Relaxed crystal structures

LiLuO2 (P21/c), relaxed in r2SCAN:
{"group": "P2_1/c", "cell": {"a": 5.496, "b": 5.759, "c": 5.438, "beta": 103.48}, "sites": [["Lu", "4e", 0.2972, 0.0706, 0.1909], ["Li", "4e", 0.1609, 0.6354, 0.1562], ["O", "4e", 0.0685, 0.364, 0.2936], ["O", "4e", 0.4238, 0.7608, 0.4824]]}

LiLaO2 (Pca21), relaxed in r2SCAN:
{"group": "Pca2_1", "cell": {"a": 6.32, "b": 5.741, "c": 5.715}, "sites": [["La", "4a", 0.0718, 0.2915, 0.121], ["Li", "4a", 0.6532, 0.1908, 0.1458], ["O", "4a", 0.379, 0.0772, 0.2018], ["O", "4a", 0.7526, 0.413, 0.382]]}

NaLuO2 (C2/c), relaxed in r2SCAN:
{"group": "C2/c", "cell": {"a": 6.543, "b": 12.957, "c": 5.917, "beta": 124.89}, "sites": [["Lu", "4e", 0, 0.0567, 0.25], ["Lu", "4e", 0, 0.3172, 0.25], ["Na", "4e", 0, 0.5698, 0.25], ["Na", "4e", 0, 0.8058, 0.25], ["O", "8f", 0.2316, 0.0619, 0.7125], ["O", "8f", 0.2537, 0.3134, 0.7107]]}

YbBeO2 (P21/c), relaxed in r2SCAN:
{"group": "P2_1/c", "cell": {"a": 6.044, "b": 5.274, "c": 6.097, "beta": 109.79}, "sites": [["Yb", "4e", 0.3391, 0.0987, 0.2175], ["Be", "4e", 0.1263, 0.6567, 0.2997], ["O", "4e", 0.0611, 0.3682, 0.3084], ["O", "4e", 0.3779, 0.7405, 0.4445]]}
